Relaxed crystal structures

Mg4TeSe2S (P-4m2), relaxed in r2SCAN:
{"group": "P-4m2", "cell": {"a": 4.268, "c": 11.86}, "sites": [["Mg", "2g", 0, 0.5, 0.1465], ["Mg", "2g", 0, 0.5, 0.6079], ["Te", "1a", 0, 0, 0], ["Se", "2f", 0.5, 0.5, 0.27], ["S", "1d", 0, 0, 0.5]]}

Mg4TeSe2S (Pmn21), relaxed in r2SCAN:
{"group": "Pmn2_1", "cell": {"a": 8.516, "b": 7.376, "c": 6.876}, "sites": [["Mg", "2a", 0, 0.8515, 0.402], ["Mg", "2a", 0, 0.1921, 0.8521], ["Mg", "4b", 0.2314, 0.337, 0.3681], ["Te", "2a", 0, 0.8407, -0.0052], ["S", "2a", 0, 0.1763, 0.4939], ["Se", "4b", 0.2521, 0.3344, -0.0067]]}
